Relaxed surfaces of CaMnB4 (Pbam)

Miller indices refer to the conventional cell with roughly a = 6.0 Å, b = 11.6 Å, c = 3.4 Å. A slab's termination, or an adsorbate's site, needn't be the most stable one. Unless it was free, the lattice is the bulk crystal's, which may come from another functional.

A (211) slab (80 B, 20 Ca and 20 Mn atoms), relaxed in r2SCAN:
120
Lattice="8.9977 0 0 2.5219 11.7577 0 0 0 24.9233" pbc="T T F"
Ca 6.982 1.215 7.598
Ca 10.496 7.027 7.611
B 8.046 5.834 7.697
B 7.812 7.472 7.716
B 7.153 11.694 7.74
B 0.297 0.025 7.796
Mn 2.562 0.454 7.803
B 4.368 1.536 7.772
B 3.941 5.83 7.804
Mn 6.028 6.366 7.784
Ca 2.522 3.462 8.019
B 3.278 8.898 8.038
Ca 6.023 9.338 8.009
B 8.82 3.139 8.076
B 0.592 1.584 8.363
B 4.096 7.424 8.357
Mn 10.532 10.039 8.392
B 3.66 10.498 8.401
Mn 7.017 4.148 8.501
B 4.831 4.582 8.494
B 9.117 4.75 8.475
B 8.623 8.812 8.546
B 8.295 10.616 8.511
B 5.127 2.878 8.613
B 1.822 1.237 9.72
B 5.33 7.195 9.725
B 4.644 11.174 9.731
B 1.283 5.286 9.795
B 5.661 5.453 9.784
B 9.286 11.322 9.806
Mn 3.44 5.893 9.868
B 9.848 8.507 9.904
Mn 8.944 0.013 9.951
B 6.34 2.686 9.998
Ca 4.464 0.777 10.145
Ca 7.994 6.624 10.127
Ca 8.955 2.99 10.548
B 1.59 6.936 10.495
Ca 3.491 8.892 10.535
B 7.077 1.11 10.559
Mn 4.458 3.752 10.614
Mn 7.945 9.63 10.561
B 10.156 10.076 10.644
B 2.26 4.178 10.706
B 6.626 4.353 10.715
B 2.583 2.481 10.822
B 6.084 8.438 10.814
B 5.769 10.217 10.783
B 8.291 0.78 11.904
B 3.135 5.034 11.926
B 2.794 6.741 11.859
B 11.135 10.749 11.914
B 7.734 4.84 12.076
Mn 9.919 5.46 12.083
B 7.301 8.115 12.139
B 6.74 10.888 12.072
Mn 8.955 11.324 12.102
Ca 1.915 0.345 12.244
B 3.795 2.298 12.186
Ca 5.443 6.233 12.246
Ca 6.419 2.557 12.677
B 8.067 6.492 12.737
Ca 9.948 8.445 12.679
B 4.561 0.675 12.784
Mn 1.943 3.33 12.84
B 4.128 3.95 12.847
Mn 5.429 9.224 12.822
B 7.643 9.659 12.851
B 8.727 3.756 12.997
B 3.571 8.01 13.018
B 3.249 9.798 13.009
B 9.068 2.049 13.064
B 5.778 0.352 14.109
B 9.279 6.309 14.101
B 8.614 10.33 14.14
B 5.236 4.437 14.208
B 9.602 4.612 14.217
Mn 7.404 5.038 14.309
B 4.228 10.472 14.279
B 1.274 1.854 14.429
Ca 2.907 5.8 14.375
B 4.785 7.68 14.364
Mn 6.439 10.917 14.363
Ca 10.893 11.655 14.388
Ca 3.868 2.166 14.796
Ca 7.398 8.013 14.778
B 5.522 6.104 14.925
B 2.014 0.283 15.019
Mn 2.918 8.777 14.972
Mn 8.422 2.897 15.055
B 6.2 3.337 15.139
B 1.581 3.504 15.128
B 5.098 9.226 15.118
B 6.532 1.595 15.198
B 10.04 7.553 15.203
B 9.739 9.373 15.192
B 6.734 5.912 16.31
B 2.745 4.04 16.448
B 7.031 4.208 16.429
Mn 4.845 4.642 16.422
B 6.089 9.932 16.412
B 5.761 11.736 16.377
B 10.724 10.05 16.522
Mn 3.852 10.509 16.531
B 7.766 1.366 16.566
B 2.273 7.206 16.56
B 3.042 5.651 16.847
Ca 9.34 5.328 16.904
Ca 8.361 11.21 16.914
B 11.106 11.649 16.884
Mn 5.833 2.424 17.139
B 7.921 2.96 17.119
Mn 9.3 8.336 17.12
B 2.567 8.765 17.127
B 4.05 1.318 17.207
B 3.815 2.956 17.226
B 7.494 7.254 17.151
B 7.23 8.853 17.183
Ca 1.366 1.763 17.312
Ca 4.88 7.575 17.325

A (110) slab (32 B, 8 Ca and 8 Mn atoms), relaxed in r2SCAN:
48
Lattice="3.3683 0 0 0 12.9936 0 0 0 25.3297" pbc="T T F"
Ca 0 7.429 7.388
B 1.684 5.287 7.728
B 1.684 3.671 7.964
B 1.684 9.222 8.43
Ca 0 1.498 8.596
Mn 0 4.694 8.869
B 1.684 10.774 9.041
B 1.684 12.443 9.074
B 1.684 6.201 9.19
B 1.684 7.928 9.537
B 1.684 3.302 9.628
Mn 0 9.409 9.795
Mn 0 11.818 10.218
B 1.684 4.894 10.38
B 1.684 0.308 10.537
B 1.684 10.445 10.846
B 1.684 2.082 10.85
Mn 0 3.586 11.104
Ca 0 6.702 11.226
B 1.684 8.742 11.186
B 1.684 11.926 11.76
B 1.684 4.764 12.095
B 1.684 2.987 12.45
Ca 0 0.869 12.513
Ca 0 10.082 12.818
B 1.684 7.965 12.882
B 1.684 6.187 13.237
B 1.684 12.02 13.571
B 1.684 2.21 14.145
Ca 0 4.249 14.106
Mn 0 7.365 14.228
B 1.684 0.506 14.486
B 1.684 8.869 14.481
B 1.684 10.643 14.794
B 1.684 6.057 14.951
Mn 0 12.127 15.113
Mn 0 1.542 15.537
B 1.684 7.65 15.703
B 1.684 3.023 15.794
B 1.684 4.751 16.141
B 1.684 0.177 16.291
B 1.684 11.502 16.257
Mn 0 6.257 16.462
Ca 0 9.453 16.735
B 1.684 1.73 16.902
B 1.684 7.28 17.367
B 1.684 5.665 17.603
Ca 0 3.522 17.944

A (010) slab (16 B, 4 Ca and 4 Mn atoms), relaxed in r2SCAN:
24
Lattice="3.3683 0 0 0 5.9646 0 0 0 25.1776" pbc="T T F"
B 1.684 5.933 7.61
B 1.684 1.587 7.741
Ca 0 3.735 7.744
Mn 0 0.794 8.713
B 1.684 5.248 9.163
B 1.684 2.188 9.359
B 1.684 3.798 10.067
B 1.684 0.661 10.255
Mn 0 5.188 10.661
Ca 0 2.237 11.454
B 1.684 4.278 11.818
B 1.684 0.144 11.901
B 1.684 3.126 13.278
B 1.684 1.296 13.36
Ca 0 5.219 13.724
Mn 0 2.205 14.517
B 1.684 3.643 14.924
B 1.684 0.815 15.112
B 1.684 5.17 15.82
B 1.684 2.266 16.016
Mn 0 3.776 16.466
Ca 0 0.752 17.433
B 1.684 4.569 17.438
B 1.684 2.95 17.569

A (041) slab (80 B, 20 Ca and 20 Mn atoms), relaxed in r2SCAN:
120
Lattice="5.9646 0 0 0 17.7422 0 0 0 24.9498" pbc="T T F"
Ca 5.228 6.386 7.579
Ca 3.718 15.257 7.579
B 4.396 3.877 7.746
B 4.55 12.748 7.746
Mn 5.207 1.907 7.807
B 0.056 3.877 7.767
B 3.662 8.47 7.809
Mn 3.74 10.778 7.807
B 2.926 12.749 7.767
B 5.285 17.341 7.809
Ca 2.234 2.382 8.033
Ca 0.748 11.253 8.033
B 0.784 8.474 8.075
B 2.198 17.345 8.075
B 3.795 0.133 8.362
B 0.695 0.252 8.447
Mn 2.189 6.942 8.429
B 5.152 9.004 8.362
B 2.287 9.123 8.447
Mn 0.793 15.813 8.429
B 3.127 4.822 8.525
B 5.82 13.693 8.525
B 1.302 4.849 8.582
B 1.68 13.72 8.582
B 4.265 1.306 9.706
B 4.682 10.177 9.706
B 0.163 1.33 9.767
B 3.665 5.912 9.817
B 2.82 10.201 9.767
B 5.282 14.783 9.817
B 0.817 6.011 9.95
B 2.165 14.882 9.95
Mn 3.751 8.138 9.967
Mn 5.196 17.009 9.967
Ca 5.243 3.84 10.139
Ca 3.704 12.711 10.139
B 5.142 6.467 10.537
B 3.805 15.338 10.537
Mn 2.221 4.314 10.586
Ca 0.746 8.673 10.565
Mn 0.762 13.185 10.586
Ca 2.236 17.544 10.565
B 2.312 6.572 10.679
B 0.67 15.443 10.679
B 1.312 2.291 10.846
B 3.125 2.258 10.78
B 5.822 11.129 10.78
B 1.67 11.162 10.846
B 4.667 7.607 11.883
B 2.828 7.652 11.943
B 0.154 16.523 11.943
B 4.28 16.478 11.883
B 3.65 3.324 12.071
Mn 3.745 5.584 12.11
B 5.297 12.195 12.071
Mn 5.202 14.455 12.11
Ca 5.228 1.254 12.243
B 0.84 3.436 12.183
Ca 3.719 10.125 12.243
B 2.142 12.307 12.183
Ca 0.737 6.095 12.709
Ca 2.245 14.966 12.709
Mn 2.22 1.765 12.841
B 5.124 3.913 12.768
Mn 0.762 10.636 12.841
B 3.823 12.784 12.768
B 2.315 4.025 12.881
B 0.667 12.896 12.881
B 5.811 8.568 13.008
B 3.136 17.439 13.008
B 1.685 8.612 13.068
B 1.297 17.483 13.068
B 4.652 5.058 14.105
B 4.294 13.929 14.105
B 2.839 5.09 14.172
B 0.143 13.961 14.172
B 3.653 0.776 14.273
B 5.294 9.647 14.273
B 0.822 0.882 14.415
Mn 3.744 3.034 14.365
Ca 3.729 7.547 14.387
B 2.16 9.753 14.415
Mn 5.203 11.905 14.365
Ca 5.218 16.418 14.387
Ca 0.722 3.508 14.813
Ca 2.261 12.379 14.813
B 5.147 1.337 15.002
Mn 0.769 8.082 14.985
B 3.8 10.208 15.002
Mn 2.214 16.953 14.985
B 2.3 1.436 15.135
B 0.683 10.307 15.135
B 1.699 6.043 15.246
B 5.802 6.018 15.184
B 1.283 14.914 15.246
B 3.145 14.889 15.184
B 2.837 2.526 16.427
B 4.662 2.499 16.37
B 0.145 11.397 16.427
B 4.285 11.371 16.37
Mn 3.775 0.406 16.522
B 5.269 7.096 16.504
Mn 5.172 9.278 16.522
B 3.678 15.967 16.504
B 2.169 7.216 16.589
B 0.813 16.087 16.589
Ca 3.73 4.966 16.918
B 3.766 7.745 16.876
Ca 5.217 13.837 16.918
B 5.181 16.616 16.876
Mn 0.758 5.441 17.144
B 0.68 7.749 17.143
Mn 2.225 14.312 17.144
B 2.302 16.62 17.143
B 1.568 3.471 17.206
B 5.908 3.47 17.185
B 1.414 12.342 17.206
B 3.039 12.341 17.185
Ca 0.736 0.962 17.372
Ca 2.246 9.833 17.372

A (101) slab (64 B, 16 Ca and 16 Mn atoms), relaxed in r2SCAN:
96
Lattice="6.85 0 0 0 11.5437 0 0 0 26.6013" pbc="T T F"
Ca 5.8 1.661 7.652
B 1.988 9.478 7.73
Mn 5.561 4.86 7.765
B 2.26 11.102 7.944
B 3.736 6.742 7.999
B 3.05 8.204 7.998
Ca 0.361 7.509 8.277
B 3.619 0.402 8.535
B 3.267 2.046 8.522
Mn 0.388 10.51 8.579
B 3.672 5.227 8.719
B 4.138 3.541 8.833
B 4.49 8.019 9.024
Ca 1.531 3.985 9.064
Mn 1.654 0.981 9.346
B 4.9 6.355 9.29
B 5.11 11.138 9.25
B 5.523 9.407 9.499
B 5.803 3.642 9.671
B 6.234 5.417 9.899
B 6.402 0.526 9.968
Mn 2.845 6.739 10.069
Ca 2.961 9.821 10.059
B 6.839 2.201 10.227
B 0.258 9.323 10.43
Mn 4.195 4.788 10.748
B 0.823 6.133 10.714
B 0.698 11.005 10.716
Ca 4.22 1.741 10.783
B 1.234 7.888 10.991
B 1.571 2.149 11.194
Mn 5.469 10.56 11.442
B 1.983 0.376 11.453
B 2.11 5.224 11.477
Ca 5.495 7.528 11.468
B 2.568 3.578 11.758
B 2.839 7.959 11.914
Mn 6.805 0.983 12.187
Ca 6.772 4.028 12.162
B 3.285 6.299 12.174
B 3.427 11.178 12.272
B 3.847 9.417 12.494
B 4.17 3.653 12.662
B 4.582 5.395 12.9
Mn 1.2 6.739 12.919
Ca 1.238 9.776 12.93
B 4.72 0.534 12.984
B 5.179 2.194 13.236
B 5.433 9.348 13.366
B 5.892 11.009 13.619
Ca 2.524 1.766 13.672
Mn 2.563 4.803 13.683
B 6.03 6.147 13.702
B 6.443 7.889 13.94
B 6.765 2.125 14.108
B 0.335 0.365 14.33
B 0.477 5.244 14.428
Ca 3.841 7.514 14.44
Mn 3.807 10.559 14.415
B 0.923 3.583 14.688
B 1.194 7.964 14.845
Ca 5.118 4.014 15.134
B 1.652 6.318 15.125
B 1.779 11.166 15.149
Mn 5.143 0.982 15.16
B 2.191 9.394 15.408
B 2.529 3.654 15.611
Ca 6.392 9.801 15.819
B 3.064 0.537 15.886
B 2.939 5.409 15.888
Mn 6.418 6.754 15.855
B 3.505 2.219 16.172
B 3.773 9.341 16.376
Ca 0.801 1.721 16.544
Mn 0.917 4.803 16.533
B 4.21 11.016 16.634
B 4.378 6.125 16.703
B 4.81 7.9 16.932
B 5.089 2.135 17.103
B 5.712 5.187 17.313
Mn 2.109 10.561 17.256
B 5.502 0.404 17.352
Ca 2.231 7.557 17.538
B 6.122 3.523 17.579
B 6.474 8.001 17.77
B 0.091 6.315 17.884
Mn 3.374 1.033 18.023
B 0.495 9.497 18.08
B 0.144 11.141 18.067
Ca 3.401 4.033 18.325
B 0.713 3.338 18.605
B 0.027 4.8 18.603
B 1.503 0.441 18.658
Mn 5.051 6.682 18.837
B 1.775 2.064 18.872
Ca 4.812 9.881 18.951

A (121) slab (64 B, 16 Ca and 16 Mn atoms), relaxed in r2SCAN:
96
Lattice="6.85 0 0 3.3126 12.9486 0 0 0 25.3731" pbc="T T F"
Mn 2.773 3.2 7.584
B 2.542 9.77 7.805
Mn 7.083 7.59 8.014
Ca 6.642 0.154 8.078
B 3.582 0.84 8.119
B 0.89 2.598 8.137
B 1.998 1.364 8.341
Ca 5.887 10.431 8.395
B 5.63 6.257 8.527
B 8.522 10.962 8.506
B 3.647 8.884 8.597
Ca 2.951 6.275 8.739
B 7.61 12.411 8.671
B 5.049 7.876 8.891
Ca 5.504 3.578 9.036
B 1.249 4.097 8.955
B 7.16 5.632 9.093
B 3.257 10.508 9.214
B 3.273 2.062 9.397
B 4.565 0.945 9.643
Mn 8.439 9.01 9.655
B 2.87 3.733 9.792
Mn 2.539 0.08 9.991
B 6.365 8.305 10.007
B 7.574 7.018 10.111
Mn 1.211 2.191 10.19
B 4.247 11.535 10.265
B 6.022 1.312 10.583
Mn 5.468 6.282 10.601
B 0.463 0.18 10.795
B 3.86 4.79 10.923
B 6.824 9.635 11.014
Ca 8.448 11.712 10.971
B 2.002 7.485 11.187
Ca 4.19 9.03 11.209
B 5.829 11.167 11.152
Ca 8.103 4.919 11.534
B 3.44 6.462 11.54
B 6.445 2.783 11.564
B 5.454 4.33 11.7
B 8.428 9.149 11.814
B 1.636 0.822 11.886
Ca 3.85 2.233 11.859
B 6.243 12.636 12.142
Mn 6.8 7.67 12.196
B 1.174 2.43 12.412
B 4.716 6.931 12.641
Mn 4.203 11.729 12.57
B 5.897 5.68 12.733
Mn 6.41 0.882 12.804
B 9.439 10.181 12.962
Mn 3.813 4.94 13.179
B 7.683 12.923 13.232
Ca 6.764 10.377 13.515
B 8.977 11.789 13.488
B 2.185 3.461 13.56
B 5.16 8.28 13.674
B 7.174 6.149 13.834
Ca 2.51 7.691 13.841
B 4.168 9.828 13.81
B 4.784 1.443 14.222
Ca 6.424 3.581 14.165
B 1.761 5.125 14.187
Ca 2.165 0.898 14.403
B 3.79 2.976 14.361
B 6.754 7.82 14.451
B 3.301 12.431 14.579
Mn 5.145 6.329 14.774
B 4.591 11.299 14.791
B 6.367 1.075 15.11
Mn 9.403 10.419 15.184
B 3.039 5.593 15.264
B 4.248 4.305 15.367
Mn 8.074 12.53 15.384
B 7.743 8.877 15.582
Mn 2.175 3.6 15.719
B 6.048 11.665 15.731
B 7.34 10.549 15.977
B 7.356 2.102 16.161
B 3.453 6.978 16.282
Ca 5.109 9.033 16.338
B 2.514 8.514 16.42
B 5.565 4.735 16.483
Ca 7.662 6.336 16.635
B 3.004 0.199 16.703
B 6.967 3.727 16.777
B 4.983 6.354 16.847
B 2.092 1.648 16.868
Ca 4.726 2.179 16.98
B 8.615 11.246 17.033
B 2.873 10.013 17.237
B 7.03 11.769 17.255
Ca 3.971 12.457 17.297
Mn 3.531 5.02 17.36
B 1.221 2.841 17.569
Mn 7.839 9.411 17.79

A (021) slab (64 B, 16 Ca and 16 Mn atoms, net moment 2.8 μB), relaxed in r2SCAN with the first 32 atoms held:
96
Lattice="5.9646 0 0 0 13.3656 0 0 0 26.3527" pbc="T T F"
Ca 5.224 5.065 11.262
Ca 3.723 11.747 11.262
Mn 2.212 5.727 11.648
Mn 0.77 12.41 11.648
B 0.153 2.635 11.794
B 4.291 2.572 11.757
B 2.829 9.318 11.794
B 4.656 9.254 11.757
B 3.135 3.832 12.492
B 1.309 3.895 12.529
B 5.812 10.515 12.492
B 1.674 10.578 12.529
Mn 5.195 0.74 12.638
Mn 3.752 7.423 12.638
Ca 2.241 1.402 13.024
Ca 0.741 8.085 13.024
B 3.655 5.264 13.328
B 5.292 11.947 13.328
B 0.828 5.409 13.413
B 2.154 12.092 13.413
B 5.136 6.043 13.783
B 3.811 12.726 13.783
B 2.309 6.188 13.867
B 0.673 12.87 13.867
Ca 5.224 3.367 14.171
Ca 3.723 10.05 14.171
Mn 2.212 4.029 14.557
Mn 0.77 10.712 14.557
B 0.153 0.937 14.703
B 4.291 0.874 14.666
B 2.829 7.62 14.703
B 4.656 7.557 14.666
B 5.091 3.465 7.693
B 3.856 10.148 7.693
B 2.117 2.209 7.799
B 0.865 8.892 7.799
B 3.572 2.963 7.887
B 5.375 9.646 7.887
B 0.595 2.817 8.024
B 2.388 9.5 8.024
Ca 3.797 0.131 8.097
Ca 5.15 6.814 8.097
Mn 0.895 0.758 8.766
Mn 2.087 7.441 8.766
B 0.047 4.309 8.908
B 4.239 4.305 8.914
B 2.935 10.992 8.908
B 4.708 10.988 8.914
B 3.077 5.529 9.513
B 1.249 5.573 9.546
B 5.87 12.212 9.513
B 1.733 12.256 9.546
Mn 5.22 2.411 9.787
Mn 3.727 9.094 9.787
Ca 2.217 3.144 10.145
Ca 0.766 9.827 10.145
B 5.31 0.285 10.354
B 3.637 6.967 10.354
B 2.205 0.405 10.492
B 0.777 7.088 10.492
B 3.825 1.05 10.859
B 5.122 7.733 10.859
B 0.688 1.188 10.97
B 2.294 7.871 10.97
B 3.14 2.137 15.394
B 1.285 2.199 15.437
B 5.807 8.82 15.394
B 1.698 8.882 15.437
Mn 3.75 5.743 15.575
Mn 5.197 12.426 15.575
Ca 0.723 6.342 15.842
Ca 2.26 13.024 15.842
B 3.648 3.566 16.243
B 5.299 10.248 16.243
B 0.813 3.701 16.338
B 2.169 10.384 16.338
B 5.149 4.344 16.729
B 3.798 11.026 16.729
B 2.282 4.466 16.808
B 0.701 11.149 16.808
Ca 5.221 1.669 17.253
Ca 3.725 8.352 17.253
Mn 2.244 2.249 17.435
Mn 0.738 8.932 17.435
B 4.673 5.926 17.617
B 4.273 12.608 17.617
B 2.804 5.958 17.664
B 0.178 12.641 17.664
B 3.051 0.414 18.081
B 1.409 0.459 18.113
B 1.573 7.142 18.113
B 5.896 7.097 18.081
Mn 3.723 4.099 18.416
Mn 5.224 10.782 18.416
Ca 0.75 4.752 18.97
Ca 2.232 11.434 18.97

A (111) slab (64 B, 16 Ca and 16 Mn atoms), relaxed in r2SCAN:
96
Lattice="6.85 0 0 1.6563 11.9105 0 0 0 26.2358" pbc="T T F"
Ca 1.882 6.886 7.388
B 2.523 0.202 7.617
B 1.754 1.58 7.902
Ca 5.897 0.92 7.969
B 0.777 2.953 7.952
B 6.536 5.572 8.03
B 6.176 7.185 8.216
Mn 1.799 9.937 8.275
B 1.027 4.568 8.398
B 5.294 11.395 8.566
B 3.296 1.214 8.76
Mn 4.623 5.911 8.791
B 7.104 8.543 8.854
Mn 5.935 3.787 9.005
B 6.669 10.423 9.065
B 2.515 5.129 9.287
Ca 4.539 8.91 9.295
Mn 3.201 11.675 9.549
B 4.279 2.403 9.626
B 3.821 4.077 9.738
B 1.925 8.298 9.726
B 2.915 6.777 9.942
B 7.995 11.085 10.055
Ca 1.64 2.724 10.248
Ca 7.194 6.267 10.411
B 2.327 9.86 10.451
B 5.841 2.222 10.563
B 4.954 4.937 10.736
B 6.809 0.701 10.769
B 4.495 6.631 10.883
Mn 7.091 9.241 11.025
Ca 4.171 0.17 11.059
B 6.24 3.87 11.238
B 3.623 10.555 11.401
Mn 2.871 5.184 11.543
B 1.556 0.404 11.644
Mn 4.206 3.1 11.794
B 5.488 7.897 11.778
B 5.082 9.647 11.974
B 0.831 4.396 12.206
Ca 2.898 8.14 12.308
Mn 1.587 10.948 12.322
B 2.568 1.671 12.543
B 7.097 7.613 12.631
B 2.123 3.347 12.683
B 1.256 6.044 12.836
B 6.371 10.34 12.93
Ca 6.775 1.989 13.052
Ca 5.492 5.585 13.185
B 7.552 9.146 13.306
B 4.16 1.531 13.4
B 3.294 4.227 13.553
B 6.826 11.872 13.605
B 2.848 5.904 13.693
Mn 5.486 8.537 13.914
Ca 4.175 11.345 13.928
B 4.585 3.178 14.03
B 1.991 9.838 14.262
Mn 1.211 4.475 14.442
B 8.435 11.588 14.458
B 3.86 7.17 14.593
Mn 2.545 2.391 14.694
B 3.45 8.93 14.835
B 6.026 3.705 14.999
Ca 1.246 7.405 15.177
Mn 6.832 10.244 15.211
B 0.921 0.943 15.353
B 0.462 2.638 15.501
B 5.457 6.874 15.467
B 6.426 5.353 15.673
Ca 5.073 1.307 15.825
B 4.746 9.625 15.785
Ca 3.777 4.85 15.988
B 5.928 8.4 16.181
B 2.501 0.798 16.295
B 1.596 3.498 16.498
B 5.148 11.188 16.51
B 1.138 5.171 16.61
Mn 3.872 7.81 16.688
B 2.901 2.446 16.95
Ca 2.534 10.575 16.942
Mn 6.332 3.788 17.231
B 7.254 9.062 17.171
Mn 0.794 1.664 17.445
B 6.819 10.942 17.382
B 2.121 6.36 17.477
B 1.779 8.09 17.67
B 4.39 3.007 17.839
B 6.091 0.39 18.02
Mn 5.274 9.548 17.961
B 5.73 2.003 18.206
B 4.64 4.621 18.284
B 3.663 5.995 18.335
Ca 6.37 6.654 18.268
B 2.894 7.372 18.619
Ca 3.534 0.688 18.849
